Relaxed structures from a DFT study of cyclo[C(CH2CH3)CH2CH2CH2CHCH] adsorbed on Mo(111)

They can include metastable forms and reference structures, such as a clean host or a free molecule. Learned potentials proposed many of the starting structures, and made any amorphous part.

A slab (C8H13Mo84), relaxed in rev-vdW-DF2 with the first 42 atoms held:
105
Lattice="11.7814 0 0 -5.8907 10.203 0 0 0 27.5" pbc="T T F"
Mo 9.257 0.486 6
Mo 1.683 1.943 6
Mo 5.891 3.401 6
Mo -1.683 4.859 6
Mo 2.525 6.316 6
Mo 6.732 7.774 6
Mo -0.841 9.231 6
Mo 6.732 0.972 6.909
Mo -0.841 2.429 6.909
Mo 3.366 3.887 6.909
Mo 7.574 5.344 6.909
Mo 0 6.802 6.909
Mo 4.208 8.26 6.909
Mo -3.366 9.717 6.909
Mo 0 0 7.818
Mo 4.208 1.458 7.818
Mo 8.415 2.915 7.818
Mo 0.842 4.373 7.818
Mo 5.049 5.83 7.818
Mo -2.525 7.288 7.818
Mo 1.683 8.745 7.818
Mo 9.257 0.486 8.727
Mo 1.683 1.943 8.727
Mo 5.891 3.401 8.727
Mo -1.683 4.859 8.727
Mo 2.525 6.316 8.727
Mo 6.732 7.774 8.727
Mo -0.841 9.231 8.727
Mo 6.732 0.972 9.636
Mo -0.841 2.429 9.636
Mo 3.366 3.887 9.636
Mo 7.574 5.344 9.636
Mo 0 6.802 9.636
Mo 4.208 8.26 9.636
Mo -3.366 9.717 9.636
Mo 0 0 10.545
Mo 4.208 1.458 10.545
Mo 8.415 2.915 10.545
Mo 0.842 4.373 10.545
Mo 5.049 5.83 10.545
Mo -2.525 7.288 10.545
Mo 1.683 8.745 10.545
Mo 9.256 0.491 11.47
Mo 1.685 1.938 11.47
Mo 5.896 3.401 11.468
Mo -1.684 4.857 11.465
Mo 2.523 6.314 11.461
Mo 6.726 7.77 11.465
Mo -0.838 9.234 11.464
Mo 6.732 0.972 12.393
Mo -0.842 2.423 12.397
Mo 3.369 3.878 12.391
Mo 7.572 5.345 12.377
Mo -0.006 6.798 12.39
Mo 4.211 8.252 12.396
Mo -3.367 9.699 12.389
Mo 4.192 1.448 13.297
Mo 8.398 2.957 13.315
Mo 0.843 4.367 13.29
Mo 5.055 5.817 13.283
Mo -2.538 7.271 13.268
Mo 1.68 8.744 13.284
Mo 5.889 10.2 13.293
Mo -1.694 4.891 14.234
Mo 2.526 6.311 14.237
Mo 6.745 7.75 14.239
Mo 9.24 0.5 14.276
Mo 1.674 1.935 14.296
Mo 5.876 3.409 14.255
Mo -0.856 9.208 14.252
Mo 6.719 0.974 15.013
Mo -0.854 2.444 15.023
Mo 3.38 3.895 15.027
Mo -0.003 6.795 15.007
Mo 4.204 8.239 15.006
Mo -3.355 9.665 15.04
Mo 7.556 5.427 15.168
Mo 4.21 1.433 15.737
Mo 0.853 4.362 15.736
Mo 1.684 8.745 15.726
Mo 5.86 10.201 15.732
Mo 8.444 2.841 15.754
Mo 5.034 5.765 15.822
Mo -2.534 7.363 15.953
H -1.016 7.298 17.351
H 6.394 8.514 17.357
C 6.646 5.578 17.454
C 8.114 5.826 17.485
H 8.721 4.917 17.627
H 4.748 6.827 17.583
H 6.413 4.564 17.814
C -3.117 7.056 18.032
C 5.744 6.617 18.13
H -1.05 4.998 18.272
C -1.64 7.105 18.323
C 6.352 8.002 18.347
C -0.978 5.871 18.941
C -4.009 7.94 18.875
H -1.423 8.011 18.91
H -3.586 8.957 18.929
H 5.698 8.595 19.006
H 0.091 6.059 19.122
H 5.385 6.195 19.085
H -1.455 5.611 19.898
H -4.017 7.541 19.913

A slab (C8H13Mo84), relaxed in rev-vdW-DF2 with the first 42 atoms held:
105
Lattice="11.7814 0 0 -5.8907 10.203 0 0 0 27.5" pbc="T T F"
Mo 9.257 0.486 6
Mo 1.683 1.943 6
Mo 5.891 3.401 6
Mo -1.683 4.859 6
Mo 2.525 6.316 6
Mo 6.732 7.774 6
Mo -0.841 9.231 6
Mo 6.732 0.972 6.909
Mo -0.841 2.429 6.909
Mo 3.366 3.887 6.909
Mo 7.574 5.344 6.909
Mo 0 6.802 6.909
Mo 4.208 8.26 6.909
Mo -3.366 9.717 6.909
Mo 0 0 7.818
Mo 4.208 1.458 7.818
Mo 8.415 2.915 7.818
Mo 0.842 4.373 7.818
Mo 5.049 5.83 7.818
Mo -2.525 7.288 7.818
Mo 1.683 8.745 7.818
Mo 9.257 0.486 8.727
Mo 1.683 1.943 8.727
Mo 5.891 3.401 8.727
Mo -1.683 4.859 8.727
Mo 2.525 6.316 8.727
Mo 6.732 7.774 8.727
Mo -0.841 9.231 8.727
Mo 6.732 0.972 9.636
Mo -0.841 2.429 9.636
Mo 3.366 3.887 9.636
Mo 7.574 5.344 9.636
Mo 0 6.802 9.636
Mo 4.208 8.26 9.636
Mo -3.366 9.717 9.636
Mo 0 0 10.545
Mo 4.208 1.458 10.545
Mo 8.415 2.915 10.545
Mo 0.842 4.373 10.545
Mo 5.049 5.83 10.545
Mo -2.525 7.288 10.545
Mo 1.683 8.745 10.545
Mo 9.263 0.493 11.461
Mo 1.682 1.942 11.464
Mo 5.89 3.402 11.466
Mo -1.683 4.862 11.469
Mo 2.522 6.308 11.463
Mo 6.732 7.774 11.468
Mo -0.848 9.23 11.463
Mo 6.733 0.961 12.392
Mo -0.838 2.432 12.394
Mo 3.357 3.886 12.4
Mo 7.572 5.346 12.4
Mo 0 6.8 12.369
Mo 4.196 8.258 12.392
Mo -3.371 9.707 12.392
Mo 1.664 8.736 13.25
Mo 4.208 1.462 13.292
Mo 8.407 2.908 13.296
Mo 0.826 4.381 13.287
Mo 5.043 5.832 13.287
Mo -2.497 7.279 13.312
Mo 5.884 10.201 13.294
Mo 2.497 6.337 14.241
Mo -0.832 9.23 14.223
Mo 9.236 0.466 14.264
Mo 1.677 1.937 14.263
Mo 5.887 3.404 14.271
Mo -1.678 4.853 14.257
Mo 6.736 7.772 14.288
Mo 6.731 0.936 15.022
Mo -0.837 2.443 15.023
Mo 3.341 3.892 15.015
Mo 7.579 5.338 15.027
Mo 4.161 8.274 15.023
Mo -3.356 9.72 15.018
Mo 0.067 6.794 15.145
Mo 4.198 1.463 15.735
Mo 8.397 2.906 15.736
Mo 5.044 5.834 15.729
Mo 5.881 10.192 15.736
Mo 0.79 4.361 15.825
Mo -2.617 7.313 15.757
Mo 1.692 8.785 15.898
H 3.207 6.391 17.317
C 0.311 5.997 17.412
C 0.244 7.485 17.425
H -0.78 7.896 17.529
H 1.917 4.41 17.605
H -0.643 5.56 17.75
C 1.263 8.34 18.031
C 1.504 5.352 18.12
H -0.072 10.042 18.074
H 8.18 0.796 18.181
C 2.717 6.256 18.31
C 0.709 9.594 18.717
C 2.348 7.636 18.837
H 3.255 8.259 18.894
H 3.445 5.765 18.975
C 7.636 0.456 19.079
H 1.158 4.949 19.088
H 7.147 1.331 19.532
H 0.191 9.266 19.643
H 8.378 0.078 19.797
H 1.974 7.538 19.881

A slab (C8H13Mo84), relaxed in rev-vdW-DF2 with the first 42 atoms held:
105
Lattice="11.7814 0 0 -5.8907 10.203 0 0 0 27.5" pbc="T T F"
Mo 9.257 0.486 6
Mo 1.683 1.943 6
Mo 5.891 3.401 6
Mo -1.683 4.859 6
Mo 2.525 6.316 6
Mo 6.732 7.774 6
Mo -0.841 9.231 6
Mo 6.732 0.972 6.909
Mo -0.841 2.429 6.909
Mo 3.366 3.887 6.909
Mo 7.574 5.344 6.909
Mo 0 6.802 6.909
Mo 4.208 8.26 6.909
Mo -3.366 9.717 6.909
Mo 0 0 7.818
Mo 4.208 1.458 7.818
Mo 8.415 2.915 7.818
Mo 0.842 4.373 7.818
Mo 5.049 5.83 7.818
Mo -2.525 7.288 7.818
Mo 1.683 8.745 7.818
Mo 9.257 0.486 8.727
Mo 1.683 1.943 8.727
Mo 5.891 3.401 8.727
Mo -1.683 4.859 8.727
Mo 2.525 6.316 8.727
Mo 6.732 7.774 8.727
Mo -0.841 9.231 8.727
Mo 6.732 0.972 9.636
Mo -0.841 2.429 9.636
Mo 3.366 3.887 9.636
Mo 7.574 5.344 9.636
Mo 0 6.802 9.636
Mo 4.208 8.26 9.636
Mo -3.366 9.717 9.636
Mo 0 0 10.545
Mo 4.208 1.458 10.545
Mo 8.415 2.915 10.545
Mo 0.842 4.373 10.545
Mo 5.049 5.83 10.545
Mo -2.525 7.288 10.545
Mo 1.683 8.745 10.545
Mo 9.259 0.486 11.465
Mo 1.681 1.945 11.47
Mo 5.891 3.399 11.466
Mo -1.681 4.857 11.469
Mo 2.521 6.313 11.466
Mo 6.727 7.774 11.462
Mo -0.836 9.23 11.466
Mo 6.734 0.958 12.398
Mo -0.84 2.432 12.395
Mo 3.362 3.876 12.394
Mo 7.577 5.342 12.398
Mo -0.005 6.801 12.373
Mo 4.2 8.258 12.385
Mo -3.361 9.703 12.39
Mo 4.203 1.45 13.293
Mo 8.405 2.915 13.295
Mo 0.826 4.406 13.31
Mo 5.05 5.827 13.29
Mo -2.514 7.281 13.265
Mo 1.677 8.724 13.28
Mo 5.891 10.199 13.292
Mo 2.525 6.317 14.243
Mo 6.74 7.758 14.247
Mo -0.843 9.204 14.235
Mo 9.25 0.49 14.258
Mo 1.67 1.945 14.291
Mo 5.882 3.395 14.264
Mo -1.698 4.895 14.255
Mo 6.728 0.946 15.024
Mo -0.862 2.442 15.017
Mo 3.367 3.89 15.022
Mo 7.571 5.34 15.027
Mo 4.184 8.259 15.015
Mo -3.36 9.678 15.026
Mo -0.035 6.868 15.154
Mo 4.202 1.456 15.735
Mo 8.403 2.902 15.741
Mo 0.866 4.287 15.748
Mo 5.043 5.817 15.736
Mo 5.873 10.2 15.731
Mo 1.72 8.702 15.826
Mo -2.58 7.363 15.918
H -3.814 6.828 17.459
C -0.787 6.925 17.521
C 0.621 7.38 17.455
H 0.986 9.639 17.454
H -1.44 9.917 17.631
H -0.907 5.853 17.718
H 1.323 6.591 17.758
C -1.859 7.797 17.946
C 0.943 8.708 18.153
C -3.165 7.167 18.37
C -1.494 9.174 18.463
H 1.934 8.646 18.63
H -2.585 5.091 18.75
H -3.807 7.941 18.817
H -2.283 9.534 19.143
C -0.131 9.155 19.151
C -3.108 5.917 19.254
H 7.657 5.566 19.49
H 0.12 10.156 19.54
H -0.144 8.452 20.002
H -2.584 6.135 20.197

A slab (C8H13Mo84), relaxed in rev-vdW-DF2 with the first 42 atoms held:
105
Lattice="11.7814 0 0 -5.8907 10.203 0 0 0 27.5" pbc="T T F"
Mo 9.257 0.486 6
Mo 1.683 1.943 6
Mo 5.891 3.401 6
Mo -1.683 4.859 6
Mo 2.525 6.316 6
Mo 6.732 7.774 6
Mo -0.841 9.231 6
Mo 6.732 0.972 6.909
Mo -0.841 2.429 6.909
Mo 3.366 3.887 6.909
Mo 7.574 5.344 6.909
Mo 0 6.802 6.909
Mo 4.208 8.26 6.909
Mo -3.366 9.717 6.909
Mo 0 0 7.818
Mo 4.208 1.458 7.818
Mo 8.415 2.915 7.818
Mo 0.842 4.373 7.818
Mo 5.049 5.83 7.818
Mo -2.525 7.288 7.818
Mo 1.683 8.745 7.818
Mo 9.257 0.486 8.727
Mo 1.683 1.943 8.727
Mo 5.891 3.401 8.727
Mo -1.683 4.859 8.727
Mo 2.525 6.316 8.727
Mo 6.732 7.774 8.727
Mo -0.841 9.231 8.727
Mo 6.732 0.972 9.636
Mo -0.841 2.429 9.636
Mo 3.366 3.887 9.636
Mo 7.574 5.344 9.636
Mo 0 6.802 9.636
Mo 4.208 8.26 9.636
Mo -3.366 9.717 9.636
Mo 0 0 10.545
Mo 4.208 1.458 10.545
Mo 8.415 2.915 10.545
Mo 0.842 4.373 10.545
Mo 5.049 5.83 10.545
Mo -2.525 7.288 10.545
Mo 1.683 8.745 10.545
Mo 9.26 0.488 11.468
Mo 1.684 1.943 11.468
Mo 5.889 3.394 11.467
Mo -1.684 4.86 11.467
Mo 2.519 6.318 11.462
Mo 6.736 7.774 11.469
Mo -0.843 9.232 11.465
Mo 6.726 0.971 12.399
Mo -0.839 2.43 12.4
Mo 3.366 3.885 12.35
Mo 7.566 5.341 12.403
Mo -0.009 6.797 12.387
Mo 4.208 8.25 12.391
Mo -3.363 9.717 12.401
Mo 4.196 1.472 13.298
Mo 8.415 2.915 13.289
Mo 0.867 4.37 13.305
Mo 5.02 5.807 13.258
Mo -2.534 7.287 13.296
Mo 1.679 8.756 13.294
Mo 5.881 10.186 13.302
Mo 1.677 1.936 14.245
Mo 5.879 3.419 14.239
Mo 2.516 6.338 14.202
Mo 9.262 0.49 14.28
Mo -1.675 4.854 14.276
Mo 6.702 7.727 14.275
Mo -0.853 9.241 14.272
Mo 6.714 0.978 15.025
Mo -0.819 2.429 15.03
Mo 7.543 5.339 15.025
Mo 0 6.806 15.019
Mo 4.199 8.212 15.033
Mo -3.366 9.728 15.028
Mo 3.389 3.876 15.104
Mo 8.426 2.917 15.724
Mo -2.527 7.279 15.739
Mo 1.664 8.758 15.742
Mo 5.883 10.182 15.739
Mo 4.177 1.475 15.834
Mo 0.781 4.426 15.768
Mo 4.911 5.85 15.919
H 5.474 2.243 17.348
C 3.414 3.119 17.383
C 3.154 4.573 17.353
H 6.144 5.047 17.422
H 2.082 4.871 17.512
H 2.51 2.555 17.657
C 4.042 5.587 17.907
C 4.68 2.625 18.082
H 2.544 7.1 18.108
C 5.404 5.091 18.318
H 4.433 1.761 18.72
C 3.418 6.732 18.68
H 4.127 7.575 18.734
C 5.409 3.682 18.928
H 5.883 5.815 18.996
H 6.446 3.355 19.116
H 4.904 3.745 19.906
H 2.245 5.501 20.055
C 2.974 6.326 20.093
H 2.501 7.172 20.613
H 3.829 5.995 20.702

A slab (C8H13Mo84), relaxed in rev-vdW-DF2 with the first 42 atoms held:
105
Lattice="11.7814 0 0 -5.8907 10.203 0 0 0 27.5" pbc="T T F"
Mo 9.257 0.486 6
Mo 1.683 1.943 6
Mo 5.891 3.401 6
Mo -1.683 4.859 6
Mo 2.525 6.316 6
Mo 6.732 7.774 6
Mo -0.841 9.231 6
Mo 6.732 0.972 6.909
Mo -0.841 2.429 6.909
Mo 3.366 3.887 6.909
Mo 7.574 5.344 6.909
Mo 0 6.802 6.909
Mo 4.208 8.26 6.909
Mo -3.366 9.717 6.909
Mo 0 0 7.818
Mo 4.208 1.458 7.818
Mo 8.415 2.915 7.818
Mo 0.842 4.373 7.818
Mo 5.049 5.83 7.818
Mo -2.525 7.288 7.818
Mo 1.683 8.745 7.818
Mo 9.257 0.486 8.727
Mo 1.683 1.943 8.727
Mo 5.891 3.401 8.727
Mo -1.683 4.859 8.727
Mo 2.525 6.316 8.727
Mo 6.732 7.774 8.727
Mo -0.841 9.231 8.727
Mo 6.732 0.972 9.636
Mo -0.841 2.429 9.636
Mo 3.366 3.887 9.636
Mo 7.574 5.344 9.636
Mo 0 6.802 9.636
Mo 4.208 8.26 9.636
Mo -3.366 9.717 9.636
Mo 0 0 10.545
Mo 4.208 1.458 10.545
Mo 8.415 2.915 10.545
Mo 0.842 4.373 10.545
Mo 5.049 5.83 10.545
Mo -2.525 7.288 10.545
Mo 1.683 8.745 10.545
Mo 9.26 0.488 11.464
Mo 1.681 1.949 11.47
Mo 5.893 3.395 11.47
Mo -1.677 4.858 11.468
Mo 2.523 6.314 11.464
Mo 6.73 7.772 11.461
Mo -0.848 9.227 11.464
Mo 6.731 0.953 12.39
Mo -0.841 2.43 12.394
Mo 3.365 3.879 12.397
Mo 7.578 5.335 12.39
Mo -0.002 6.802 12.379
Mo 4.201 8.255 12.389
Mo -3.364 9.71 12.396
Mo 4.205 1.454 13.292
Mo 8.401 2.906 13.296
Mo 0.824 4.415 13.316
Mo 5.051 5.823 13.29
Mo -2.517 7.273 13.283
Mo 1.669 8.726 13.265
Mo 5.885 10.201 13.285
Mo 2.514 6.348 14.235
Mo 6.733 7.767 14.235
Mo -0.829 9.208 14.238
Mo 9.242 0.462 14.253
Mo 1.666 1.956 14.276
Mo 5.883 3.389 14.296
Mo -1.696 4.868 14.258
Mo 6.742 0.921 15.039
Mo -0.853 2.43 15.015
Mo 3.355 3.899 15.022
Mo 7.587 5.351 15.025
Mo 4.206 8.249 15.006
Mo -3.372 9.695 15.005
Mo -0.013 6.885 15.18
Mo 4.176 1.457 15.733
Mo 8.419 2.89 15.736
Mo 5.063 5.819 15.734
Mo 5.888 10.202 15.727
Mo 0.873 4.298 15.756
Mo -2.545 7.224 15.821
Mo 1.667 8.81 15.948
H 3.157 8.482 17.328
H -1.214 9.972 17.316
C -0.941 7.054 17.458
C 0.525 7.323 17.488
H -2.857 8.278 17.579
H 1.145 6.431 17.691
H -1.163 6.042 17.829
C 1.059 8.579 18.02
C -1.855 8.089 18.122
C 2.536 8.549 18.32
C -1.263 9.482 18.319
H 8.765 0.478 18.596
H 2.837 7.582 18.77
H 6.437 0.27 18.927
C 0.153 9.447 18.863
H -1.929 10.083 18.958
H -2.204 7.676 19.084
H 4.212 9.648 19.141
C 3.116 9.728 19.09
H 0.137 9.045 19.901
H 2.729 9.759 20.12
